Relaxed crystal structures

Nb3Mo2C (P4/nmm), relaxed in r2SCAN:
{"group": "P4/nmm", "origin": 2, "cell": {"a": 3.219, "c": 17.455}, "sites": [["Nb", "2c", 0.25, 0.25, 0.0498], ["Nb", "2c", 0.25, 0.25, 0.2337], ["Nb", "2c", 0.25, 0.25, 0.4378], ["Mo", "2c", 0.25, 0.25, 0.6788], ["Mo", "2c", 0.25, 0.25, 0.8596], ["C", "2c", 0.25, 0.25, 0.5607]]}

Nb3Mo2C (P4132), relaxed in r2SCAN:
{"group": "P4_132", "cell": {"a": 7.163}, "sites": [["Nb", "12d", 0.125, 0.2056, 0.4556], ["Mo", "8c", 0.0704, 0.0704, 0.0704], ["C", "4a", 0.375, 0.375, 0.375]]}

Nb3Mo2C (P21/m), relaxed in r2SCAN:
{"group": "P2_1/m", "cell": {"a": 6.479, "b": 3.196, "c": 17.744, "beta": 88.27}, "sites": [["C", "2e", 0.1319, 0.25, 0.056], ["Nb", "2e", 0.3637, 0.75, 0.0499], ["Nb", "2e", 0.8981, 0.75, 0.0648], ["C", "2e", 0.398, 0.75, 0.1656], ["Nb", "2e", 0.1573, 0.25, 0.1779], ["Nb", "2e", 0.6382, 0.25, 0.1745], ["Nb", "2e", 0.3948, 0.75, 0.2857], ["Mo", "2e", 0.8893, 0.75, 0.2722], ["Mo", "2e", 0.1292, 0.25, 0.3644], ["Mo", "2e", 0.6415, 0.25, 0.3651], ["Mo", "2e", 0.3818, 0.75, 0.4559], ["Nb", "2e", 0.8759, 0.75, 0.4527]]}

Nb3Mo2C (P21/m), relaxed in r2SCAN:
{"group": "P2_1/m", "cell": {"a": 6.521, "b": 3.195, "c": 52.7, "beta": 88.39}, "sites": [["C", "2e", 0.1298, 0.25, 0.0188], ["Nb", "2e", 0.36, 0.75, 0.0158], ["Nb", "2e", 0.8994, 0.75, 0.0218], ["C", "2e", 0.3894, 0.75, 0.0565], ["Nb", "2e", 0.6198, 0.25, 0.0536], ["Nb", "2e", 0.1586, 0.25, 0.0595], ["C", "2e", 0.6492, 0.25, 0.0942], ["Nb", "2e", 0.8797, 0.75, 0.0915], ["Nb", "2e", 0.4178, 0.75, 0.0971], ["C", "2e", 0.9085, 0.75, 0.1322], ["Nb", "2e", 0.139, 0.25, 0.1294], ["Nb", "2e", 0.6778, 0.25, 0.1347], ["C", "2e", 0.1702, 0.25, 0.1697], ["Nb", "2e", 0.4019, 0.75, 0.1673], ["Nb", "2e", 0.9369, 0.75, 0.173], ["C", "2e", 0.436, 0.75, 0.2063], ["Nb", "2e", 0.6762, 0.25, 0.2092], ["Nb", "2e", 0.1957, 0.25, 0.2107], ["Nb", "2e", 0.4347, 0.75, 0.2466], ["Mo", "2e", 0.9275, 0.75, 0.2419], ["Mo", "2e", 0.1653, 0.25, 0.2733], ["Mo", "2e", 0.6846, 0.25, 0.2735], ["Mo", "2e", 0.4179, 0.75, 0.3033], ["Mo", "2e", 0.9182, 0.75, 0.3024], ["Nb", "2e", 0.1618, 0.25, 0.3334], ["Nb", "2e", 0.6612, 0.25, 0.3335], ["Mo", "2e", 0.4046, 0.75, 0.3646], ["Mo", "2e", 0.9048, 0.75, 0.3643], ["Mo", "2e", 0.148, 0.25, 0.3931], ["Mo", "2e", 0.6482, 0.25, 0.3932], ["Nb", "2e", 0.3907, 0.75, 0.4245], ["Nb", "2e", 0.8913, 0.75, 0.4242], ["Mo", "2e", 0.1373, 0.25, 0.4549], ["Mo", "2e", 0.6302, 0.25, 0.455], ["Mo", "2e", 0.3808, 0.75, 0.4844], ["Nb", "2e", 0.8746, 0.75, 0.4843]]}

Nb3Mo2C (P21/m), relaxed in r2SCAN:
{"group": "P2_1/m", "cell": {"a": 6.386, "b": 3.191, "c": 53.377, "beta": 89.94}, "sites": [["C", "2e", 0.1301, 0.25, 0.0212], ["Nb", "2e", 0.3675, 0.75, 0.02], ["Nb", "2e", 0.8929, 0.75, 0.0206], ["C", "2e", 0.3818, 0.75, 0.06], ["C", "2e", 0.8821, 0.75, 0.0613], ["Nb", "2e", 0.1311, 0.25, 0.0611], ["Nb", "2e", 0.6322, 0.25, 0.0623], ["C", "2e", 0.6297, 0.25, 0.1024], ["Nb", "2e", 0.3903, 0.75, 0.1029], ["Nb", "2e", 0.8688, 0.75, 0.1032], ["C", "2e", 0.3784, 0.75, 0.1438], ["C", "2e", 0.8785, 0.75, 0.1441], ["Nb", "2e", 0.1284, 0.25, 0.1443], ["Nb", "2e", 0.6284, 0.25, 0.1432], ["Nb", "2e", 0.378, 0.75, 0.1843], ["Nb", "2e", 0.8778, 0.75, 0.1845], ["Mo", "2e", 0.1275, 0.25, 0.2126], ["Mo", "2e", 0.6272, 0.25, 0.2123], ["Nb", "2e", 0.3766, 0.75, 0.2433], ["Nb", "2e", 0.8774, 0.75, 0.2434], ["Mo", "2e", 0.1268, 0.25, 0.274], ["Mo", "2e", 0.6268, 0.25, 0.2738], ["Nb", "2e", 0.3766, 0.75, 0.3036], ["Nb", "2e", 0.8765, 0.75, 0.3036], ["Mo", "2e", 0.1263, 0.25, 0.335], ["Mo", "2e", 0.6263, 0.25, 0.335], ["Mo", "2e", 0.3761, 0.75, 0.3631], ["Mo", "2e", 0.8761, 0.75, 0.3631], ["Nb", "2e", 0.1258, 0.25, 0.3945], ["Nb", "2e", 0.6258, 0.25, 0.3945], ["Mo", "2e", 0.3756, 0.75, 0.4245], ["Mo", "2e", 0.8756, 0.75, 0.4245], ["Nb", "2e", 0.1253, 0.25, 0.4545], ["Nb", "2e", 0.6253, 0.25, 0.4545], ["Mo", "2e", 0.3751, 0.75, 0.4859], ["Mo", "2e", 0.8751, 0.75, 0.4859]]}

Nb3Mo2C (P21/m), relaxed in r2SCAN:
{"group": "P2_1/m", "cell": {"a": 7.203, "b": 3.172, "c": 47.948, "beta": 93.24}, "sites": [["C", "2e", 0.872, 0.25, 0.0194], ["Nb", "2e", 0.0832, 0.75, 0.0253], ["Nb", "2e", 0.6608, 0.75, 0.0134], ["C", "2e", 0.616, 0.75, 0.0581], ["Nb", "2e", 0.8268, 0.25, 0.064], ["Nb", "2e", 0.4052, 0.25, 0.0521], ["C", "2e", 0.3595, 0.25, 0.0965], ["Nb", "2e", 0.5709, 0.75, 0.1028], ["Nb", "2e", 0.1482, 0.75, 0.0907], ["C", "2e", 0.1026, 0.75, 0.135], ["Nb", "2e", 0.3169, 0.25, 0.1412], ["Nb", "2e", 0.8877, 0.25, 0.1296], ["C", "2e", 0.8523, 0.25, 0.1744], ["Nb", "2e", 0.0578, 0.75, 0.1793], ["Nb", "2e", 0.6422, 0.75, 0.1705], ["C", "2e", 0.5988, 0.75, 0.2212], ["Nb", "2e", 0.8188, 0.25, 0.2202], ["Nb", "2e", 0.3912, 0.25, 0.2012], ["Nb", "2e", 0.1516, 0.75, 0.2401], ["Nb", "2e", 0.4714, 0.25, 0.2551], ["Mo", "2e", 0.7651, 0.75, 0.2696], ["Mo", "2e", 0.0673, 0.25, 0.2835], ["Mo", "2e", 0.3698, 0.75, 0.3006], ["Mo", "2e", 0.6736, 0.25, 0.3133], ["Nb", "2e", -0.0186, 0.75, 0.3285], ["Mo", "2e", 0.2878, 0.25, 0.3439], ["Nb", "2e", 0.5941, 0.75, 0.3587], ["Mo", "2e", 0.9022, 0.25, 0.3743], ["Mo", "2e", 0.2064, 0.75, 0.3878], ["Mo", "2e", 0.5104, 0.25, 0.4038], ["Mo", "2e", 0.8152, 0.75, 0.4174], ["Nb", "2e", 0.1244, 0.25, 0.4332], ["Mo", "2e", 0.4293, 0.75, 0.4479], ["Nb", "2e", 0.7341, 0.25, 0.4627], ["Mo", "2e", 0.0436, 0.75, 0.4785], ["Mo", "2e", 0.3481, 0.25, 0.4921]]}

Nb3Mo2C (C2/m), relaxed in r2SCAN:
{"group": "C2/m", "cell": {"a": 10.378, "b": 3.196, "c": 71.794, "beta": 87.12}, "sites": [["C", "2a", 0, 0, 0], ["C", "4i", 0.5811, 0, 0.0348], ["C", "4i", 0.1622, 0, 0.0697], ["C", "4i", 0.7431, 0, 0.1046], ["C", "4i", 0.3231, 0, 0.1394], ["C", "4i", 0.9024, 0, 0.1744], ["C", "4i", 0.479, 0, 0.209], ["Nb", "4i", 0.6387, 0, 0.0055], ["Nb", "4i", 0.9423, 0, 0.0293], ["Nb", "4i", 0.2197, 0, 0.0404], ["Nb", "4i", 0.5234, 0, 0.0641], ["Nb", "4i", 0.8006, 0, 0.0753], ["Nb", "4i", 0.1041, 0, 0.0989], ["Nb", "4i", 0.3816, 0, 0.1103], ["Nb", "4i", 0.6841, 0, 0.1337], ["Nb", "4i", 0.9613, 0, 0.1453], ["Nb", "4i", 0.2635, 0, 0.1685], ["Nb", "4i", 0.5398, 0, 0.1807], ["Nb", "4i", 0.8377, 0, 0.2036], ["Nb", "4i", 0.1116, 0, 0.2182], ["Nb", "4i", 0.3971, 0, 0.2371], ["Mo", "4i", 0.6951, 0, 0.2492], ["Mo", "4i", 0.9948, 0, 0.2632], ["Mo", "4i", 0.2877, 0, 0.2771], ["Nb", "4i", 0.5795, 0, 0.2909], ["Mo", "4i", 0.8702, 0, 0.3047], ["Mo", "4i", 0.1731, 0, 0.319], ["Nb", "4i", 0.464, 0, 0.3327], ["Mo", "4i", 0.7548, 0, 0.3465], ["Mo", "4i", 0.0575, 0, 0.3608], ["Nb", "4i", 0.3482, 0, 0.3745], ["Mo", "4i", 0.6388, 0, 0.3883], ["Mo", "4i", 0.9413, 0, 0.4026], ["Nb", "4i", 0.2321, 0, 0.4163], ["Mo", "4i", 0.5227, 0, 0.4301], ["Mo", "4i", 0.8252, 0, 0.4444], ["Nb", "4i", 0.1159, 0, 0.4581], ["Mo", "4i", 0.4066, 0, 0.472], ["Mo", "4i", 0.7093, 0, 0.4862], ["Nb", "2c", 0, 0, 0.5]]}

Nb3Mo2C (C2/m), relaxed in r2SCAN:
{"group": "C2/m", "cell": {"a": 10.271, "b": 3.185, "c": 72.268, "beta": 90.37}, "sites": [["C", "2a", 0, 0, 0], ["C", "4i", 0.2761, 0, 0.019], ["C", "4i", 0.8236, 0, 0.0555], ["C", "4i", 0.3705, 0, 0.0921], ["C", "4i", 0.647, 0, 0.111], ["C", "4i", 0.9218, 0, 0.1299], ["C", "4i", 0.475, 0, 0.166], ["Nb", "4i", 0.6373, 0, 0.0085], ["Nb", "4i", 0.9066, 0, 0.0274], ["Nb", "4i", 0.1917, 0, 0.0465], ["Nb", "4i", 0.4554, 0, 0.0646], ["Nb", "4i", 0.7405, 0, 0.0836], ["Nb", "4i", 0.0094, 0, 0.1026], ["Nb", "4i", 0.2838, 0, 0.1195], ["Nb", "4i", 0.5521, 0, 0.1384], ["Nb", "4i", 0.8401, 0, 0.1581], ["Nb", "4i", 0.1093, 0, 0.1756], ["Nb", "4i", 0.3998, 0, 0.1937], ["Mo", "4i", 0.7042, 0, 0.2062], ["Mo", "4i", 0.0085, 0, 0.22], ["Mo", "4i", 0.3072, 0, 0.2335], ["Nb", "4i", 0.6085, 0, 0.2477], ["Nb", "4i", 0.9022, 0, 0.2622], ["Mo", "4i", 0.2015, 0, 0.2763], ["Mo", "4i", 0.5084, 0, 0.2899], ["Nb", "4i", 0.8076, 0, 0.304], ["Nb", "4i", 0.0996, 0, 0.3186], ["Mo", "4i", 0.3983, 0, 0.3326], ["Mo", "4i", 0.7046, 0, 0.3462], ["Nb", "4i", 0.0033, 0, 0.3603], ["Nb", "4i", 0.2958, 0, 0.3748], ["Mo", "4i", 0.5958, 0, 0.3889], ["Mo", "4i", 0.9028, 0, 0.4028], ["Nb", "4i", 0.1982, 0, 0.4165], ["Mo", "4i", 0.4941, 0, 0.4304], ["Mo", "4i", 0.8023, 0, 0.4445], ["Nb", "4i", 0.0987, 0, 0.4583], ["Mo", "4i", 0.3953, 0, 0.4721], ["Mo", "4i", 0.7035, 0, 0.4862], ["Nb", "2c", 0, 0, 0.5]]}

Nb3Mo2C (P21/m), relaxed in r2SCAN:
{"group": "P2_1/m", "cell": {"a": 4.788, "b": 3.165, "c": 72.601, "beta": 89.48}, "sites": [["C", "2e", 0.0064, 0.25, 0.0188], ["C", "2e", 0.5012, 0.75, 0.0571], ["C", "2e", 0.4776, 0.25, 0.0948], ["C", "2e", -0.0279, 0.75, 0.133], ["C", "2e", -0.0207, 0.25, 0.1702], ["C", "2e", 0.4773, 0.75, 0.2078], ["Nb", "2e", 0.7505, 0.75, 0.0068], ["Nb", "2e", 0.2601, 0.75, 0.031], ["Nb", "2e", 0.7583, 0.25, 0.045], ["Nb", "2e", 0.2421, 0.25, 0.0691], ["Nb", "2e", 0.7373, 0.75, 0.0828], ["Nb", "2e", 0.2216, 0.75, 0.107], ["Nb", "2e", 0.7188, 0.25, 0.1207], ["Nb", "2e", 0.226, 0.25, 0.1454], ["Nb", "2e", 0.7232, 0.75, 0.1582], ["Nb", "2e", 0.2161, 0.75, 0.1841], ["Nb", "2e", 0.7201, 0.25, 0.195], ["Nb", "2e", 0.2856, 0.25, 0.2253], ["Nb", "2e", 0.7958, 0.75, 0.2287], ["Mo", "2e", 0.2851, 0.75, 0.2576], ["Mo", "2e", 0.7842, 0.25, 0.2582], ["Nb", "2e", 0.2803, 0.25, 0.2877], ["Mo", "2e", 0.7806, 0.75, 0.2875], ["Mo", "2e", 0.2756, 0.75, 0.319], ["Nb", "2e", 0.7755, 0.25, 0.3183], ["Mo", "2e", 0.271, 0.25, 0.3481], ["Mo", "2e", 0.7709, 0.75, 0.3492], ["Nb", "2e", 0.2665, 0.75, 0.3789], ["Mo", "2e", 0.7667, 0.25, 0.3783], ["Mo", "2e", 0.2623, 0.25, 0.41], ["Nb", "2e", 0.7624, 0.75, 0.4094], ["Mo", "2e", 0.2583, 0.75, 0.4392], ["Mo", "2e", 0.7581, 0.25, 0.4403], ["Nb", "2e", 0.2541, 0.25, 0.4699], ["Mo", "2e", 0.7541, 0.75, 0.4698], ["Mo", "2e", 0.2499, 0.75, 0.5004]]}

Nb3Mo2C (P21/m), no spin, relaxed in r2SCAN:
{"group": "P2_1/m", "cell": {"a": 4.81, "b": 3.206, "c": 23.906, "beta": 89.1}, "sites": [["C", "2e", 0.9727, 0.25, 0.0549], ["C", "2e", 0.4612, 0.75, 0.169], ["Nb", "2e", 0.7422, 0.75, 0.0131], ["Nb", "2e", 0.1878, 0.75, 0.1018], ["Nb", "2e", 0.6863, 0.25, 0.1248], ["Nb", "2e", 0.2684, 0.25, 0.2217], ["Nb", "2e", 0.7795, 0.75, 0.2293], ["Mo", "2e", 0.2655, 0.75, 0.3181], ["Mo", "2e", 0.7649, 0.25, 0.3199], ["Nb", "2e", 0.2578, 0.25, 0.4087], ["Mo", "2e", 0.758, 0.75, 0.4094], ["Mo", "2e", 0.25, 0.75, 0.5017]]}

Nb3Mo2C (Cmcm), relaxed in r2SCAN:
{"group": "Cmcm", "cell": {"a": 3.192, "b": 10.285, "c": 10.953}, "sites": [["Nb", "4c", 0, 0.2642, 0.25], ["Nb", "8f", 0, 0.5398, 0.3687], ["Mo", "8f", 0, 0.8406, 0.4547], ["C", "4c", 0, 0.9193, 0.25]]}

Nb3Mo2C (C2/m), relaxed in r2SCAN:
{"group": "C2/m", "cell": {"a": 10.458, "b": 3.222, "c": 7.491, "beta": 132.52}, "sites": [["C", "2a", 0, 0, 0], ["Nb", "4i", 0.4081, 0, 0.0937], ["Mo", "4i", 0.2355, 0, 0.3494], ["Nb", "2c", 0, 0, 0.5]]}

Nb3Mo2C (P4/nmm), no spin, relaxed in r2SCAN:
{"group": "P4/nmm", "origin": 2, "cell": {"a": 3.208, "c": 17.663}, "sites": [["Mo", "2c", 0.25, 0.25, 0.0418], ["Mo", "2c", 0.25, 0.25, 0.2286], ["Nb", "2c", 0.25, 0.25, 0.441], ["Nb", "2c", 0.25, 0.25, 0.6849], ["Nb", "2c", 0.25, 0.25, 0.8622], ["C", "2c", 0.25, 0.25, 0.5628]]}

Nb3Mo2C (P4/nmm), no spin, relaxed in r2SCAN:
{"group": "P4/nmm", "origin": 2, "cell": {"a": 3.203, "c": 104.514}, "sites": [["Nb", "2c", 0.25, 0.25, 0.0108], ["C", "2c", 0.75, 0.75, 0.0106], ["Nb", "2c", 0.75, 0.75, 0.0322], ["C", "2c", 0.25, 0.25, 0.032], ["Nb", "2c", 0.25, 0.25, 0.0533], ["C", "2c", 0.75, 0.75, 0.0536], ["Nb", "2c", 0.75, 0.75, 0.0748], ["C", "2c", 0.25, 0.25, 0.0748], ["Nb", "2c", 0.25, 0.25, 0.0964], ["C", "2c", 0.75, 0.75, 0.0962], ["Nb", "2c", 0.75, 0.75, 0.1167], ["C", "2c", 0.25, 0.25, 0.1176], ["Nb", "2c", 0.25, 0.25, 0.138], ["Mo", "2c", 0.75, 0.75, 0.1526], ["Nb", "2c", 0.25, 0.25, 0.1682], ["Mo", "2c", 0.75, 0.75, 0.1838], ["Nb", "2c", 0.25, 0.25, 0.1991], ["Mo", "2c", 0.75, 0.75, 0.2146], ["Nb", "2c", 0.25, 0.25, 0.23], ["Mo", "2c", 0.75, 0.75, 0.2455], ["Nb", "2c", 0.25, 0.25, 0.2609], ["Mo", "2c", 0.75, 0.75, 0.2764], ["Nb", "2c", 0.25, 0.25, 0.2918], ["Mo", "2c", 0.75, 0.75, 0.3072], ["Nb", "2c", 0.25, 0.25, 0.3227], ["Mo", "2c", 0.75, 0.75, 0.3381], ["Nb", "2c", 0.25, 0.25, 0.3536], ["Mo", "2c", 0.75, 0.75, 0.369], ["Nb", "2c", 0.25, 0.25, 0.3844], ["Mo", "2c", 0.75, 0.75, 0.3999], ["Nb", "2c", 0.25, 0.25, 0.4153], ["Mo", "2c", 0.75, 0.75, 0.4307], ["Nb", "2c", 0.25, 0.25, 0.4462], ["Mo", "2c", 0.75, 0.75, 0.4617], ["Nb", "2c", 0.25, 0.25, 0.4769], ["Mo", "2c", 0.75, 0.75, 0.4928]]}

Nb3Mo2C (C2/m), relaxed in r2SCAN:
{"group": "C2/m", "cell": {"a": 10.346, "b": 3.194, "c": 22.143, "beta": 94.54}, "sites": [["Nb", "4i", 0.0039, 0, 0.291], ["Nb", "4i", 0.0732, 0, 0.1592], ["Nb", "4i", 0.1493, 0, 0.5316], ["Nb", "4i", 0.1502, 0, 0.0234], ["Nb", "4i", 0.304, 0, 0.3506], ["Nb", "4i", 0.4213, 0, 0.5918], ["Mo", "4i", 0.2288, 0, 0.8856], ["Mo", "4i", 0.3082, 0, 0.7489], ["Mo", "4i", 0.3735, 0, 0.2053], ["Mo", "4i", 0.4567, 0, 0.0692], ["C", "4i", 0.0642, 0, 0.6189], ["C", "4i", 0.2205, 0, 0.4391]]}
